Relaxed surfaces of InPbPdPt (Cmcm)

Miller indices refer to the conventional cell with roughly a = 3.8 Å, b = 20.0 Å, c = 4.1 Å. A slab's termination, or an adsorbate's site, needn't be the most stable one. Unless it was free, the lattice is the bulk crystal's, which may come from another functional.

A (010) slab (2 In, 2 Pb, 2 Pd and 2 Pt atoms), relaxed in RPBE:
8
Lattice="3.8845 0 0 0 4.1957 0 0 0 22.4799" pbc="T T F"
Pb 0 3.147 7.211
Pt 1.942 1.049 8.096
In 0 1.049 10.049
Pd 1.942 3.147 10.177
Pd 1.942 1.049 12.303
In 0 3.147 12.431
Pt 1.942 3.147 14.384
Pb 0 1.049 15.269

A (010) slab with H added as an adsorbate (1 H, 8 In, 8 Pb, 8 Pd and 8 Pt atoms), relaxed in RPBE with the first 16 atoms held:
33
Lattice="0 8.3913 0 -7.769 -4.1957 0 0 0 22.4799" pbc="T T F"
Pb -3.885 -1.049 5.961
Pb -3.885 3.147 5.961
Pb 0 3.147 5.961
Pb 0 7.342 5.961
Pt -5.827 -3.147 6.846
Pt -5.827 1.049 6.846
Pt -1.942 1.049 6.846
Pt -1.942 5.245 6.846
In -3.885 1.049 8.799
In 0 1.049 8.799
In -3.885 5.245 8.799
In 0 5.245 8.799
Pd -5.827 -1.049 8.927
Pd -1.942 -1.049 8.927
Pd -5.827 3.147 8.927
Pd -1.942 3.147 8.927
Pd -1.933 1.052 11.021
Pd -1.951 5.248 11.021
Pd -5.827 -3.119 11.084
In -7.741 -1.041 11.142
In -3.912 -1.041 11.142
Pd -5.827 1.025 11.069
In -3.882 3.145 11.179
In -0.002 7.341 11.179
Pt -2.033 -1.044 13.082
Pt -5.827 3.137 13.138
Pt -1.852 3.152 13.082
Pt -5.827 -1.024 13.226
Pb -0.021 1.021 13.993
Pb -3.837 1.091 14.019
Pb -3.864 5.217 13.993
Pb -0.048 5.287 14.019
H -5.827 -1.005 14.832

A (010) slab with H added as an adsorbate (1 H, 8 In, 8 Pb, 8 Pd and 8 Pt atoms), relaxed in RPBE with the first 16 atoms held:
33
Lattice="0 8.3913 0 -7.769 -4.1957 0 0 0 22.4799" pbc="T T F"
Pb -3.885 -1.049 5.961
Pb -3.885 3.147 5.961
Pb 0 3.147 5.961
Pb 0 7.342 5.961
Pt -5.827 -3.147 6.846
Pt -5.827 1.049 6.846
Pt -1.942 1.049 6.846
Pt -1.942 5.245 6.846
In -3.885 1.049 8.799
In 0 1.049 8.799
In -3.885 5.245 8.799
In 0 5.245 8.799
Pd -5.827 -1.049 8.927
Pd -1.942 -1.049 8.927
Pd -5.827 3.147 8.927
Pd -1.942 3.147 8.927
Pd -5.827 -3.147 10.884
Pd -1.943 1.049 11.028
Pd -1.941 5.245 11.028
In -7.768 -1.052 11.181
In -3.885 -1.052 11.181
Pd -5.827 1.049 11.204
In -7.768 3.15 11.181
In -3.885 3.15 11.181
Pt -5.827 -1.354 13.105
Pt -1.942 -1.049 13.11
Pt -1.942 3.147 13.11
Pt -5.827 3.452 13.105
H -5.827 -3.147 13.31
Pb -7.642 1.049 13.98
Pb -4.012 1.049 13.98
Pb -0.385 1.049 14.354
Pb -3.499 5.245 14.354

A (010) slab with S added as an adsorbate (8 In, 8 Pb, 8 Pd, 8 Pt and 1 S atoms), relaxed in RPBE with the first 16 atoms held:
33
Lattice="0 8.3913 0 -7.769 -4.1957 0 0 0 22.4799" pbc="T T F"
Pb -3.885 -1.049 5.961
Pb -3.885 3.147 5.961
Pb 0 3.147 5.961
Pb 0 7.342 5.961
Pt -5.827 -3.147 6.846
Pt -5.827 1.049 6.846
Pt -1.942 1.049 6.846
Pt -1.942 5.245 6.846
In -3.885 1.049 8.799
In 0 1.049 8.799
In -3.885 5.245 8.799
In 0 5.245 8.799
Pd -5.827 -1.049 8.927
Pd -1.942 -1.049 8.927
Pd -5.827 3.147 8.927
Pd -1.942 3.147 8.927
Pd -5.827 -3.147 10.918
Pd -1.988 1.049 11.052
Pd -1.896 5.245 11.052
In -3.868 -1.084 11.17
Pd -5.827 1.049 11.175
In -0.017 3.111 11.17
In -3.868 3.182 11.17
In -0.017 7.378 11.17
Pt -5.827 -1.211 13.069
Pt -1.942 -1.049 13.139
Pt -1.942 3.147 13.139
Pt -5.827 3.309 13.069
Pb -7.574 1.049 13.868
Pb -4.08 1.049 13.868
S -5.827 -3.147 14.38
Pb -0.854 1.049 14.687
Pb -3.031 5.245 14.687

A (010) slab with S added as an adsorbate (8 In, 8 Pb, 8 Pd, 8 Pt and 1 S atoms), relaxed in RPBE with the first 16 atoms held:
33
Lattice="0 8.3913 0 -7.769 -4.1957 0 0 0 22.4799" pbc="T T F"
Pb -3.885 -1.049 5.961
Pb -3.885 3.147 5.961
Pb 0 3.147 5.961
Pb 0 7.342 5.961
Pt -5.827 -3.147 6.846
Pt -5.827 1.049 6.846
Pt -1.942 1.049 6.846
Pt -1.942 5.245 6.846
In -3.885 1.049 8.799
In 0 1.049 8.799
In -3.885 5.245 8.799
In 0 5.245 8.799
Pd -5.827 -1.049 8.927
Pd -1.942 -1.049 8.927
Pd -5.827 3.147 8.927
Pd -1.942 3.147 8.927
Pd -5.804 -3.128 11.01
Pd -5.85 1.067 11.01
Pd -1.942 5.203 11.004
In -3.815 -1.043 11.121
In -0.07 7.349 11.121
In -7.735 -1.058 11.242
Pd -1.942 1.083 11.15
In -3.919 3.138 11.242
Pt -5.622 -0.989 13.088
Pt -6.032 3.206 13.088
Pt -1.942 7.028 13.132
Pt -1.942 3.252 13.176
Pb -7.622 0.983 14.101
Pb -4.031 5.178 14.101
Pb -3.784 1.021 14.162
Pb -0.101 1.021 14.162
S -1.942 -0.672 15.425

A (010) slab (8 In, 8 Pb, 8 Pd and 8 Pt atoms), relaxed in RPBE with the first 16 atoms held:
32
Lattice="0 8.3913 0 -7.769 -4.1957 0 0 0 22.4799" pbc="T T F"
Pb -3.885 -1.049 5.961
Pb -3.885 3.147 5.961
Pb 0 3.147 5.961
Pb 0 7.342 5.961
Pt -5.827 -3.147 6.846
Pt -5.827 1.049 6.846
Pt -1.942 1.049 6.846
Pt -1.942 5.245 6.846
In -3.885 1.049 8.799
In 0 1.049 8.799
In -3.885 5.245 8.799
In 0 5.245 8.799
Pd -5.827 -1.049 8.927
Pd -1.942 -1.049 8.927
Pd -5.827 3.147 8.927
Pd -1.942 3.147 8.927
Pd -5.827 -3.147 11.039
Pd -5.827 1.049 11.042
Pd -1.941 1.049 11.04
Pd -1.943 5.245 11.04
In -3.885 -1.049 11.166
In -3.885 3.147 11.166
In 0 3.147 11.166
In 0 7.343 11.166
Pt -5.827 -1.054 13.116
Pt -1.942 -1.049 13.114
Pt -1.942 3.147 13.114
Pt -5.827 3.152 13.116
Pb -7.767 1.049 14.005
Pb -3.886 1.049 14.005
Pb -0.002 1.049 14.011
Pb -3.883 5.245 14.011
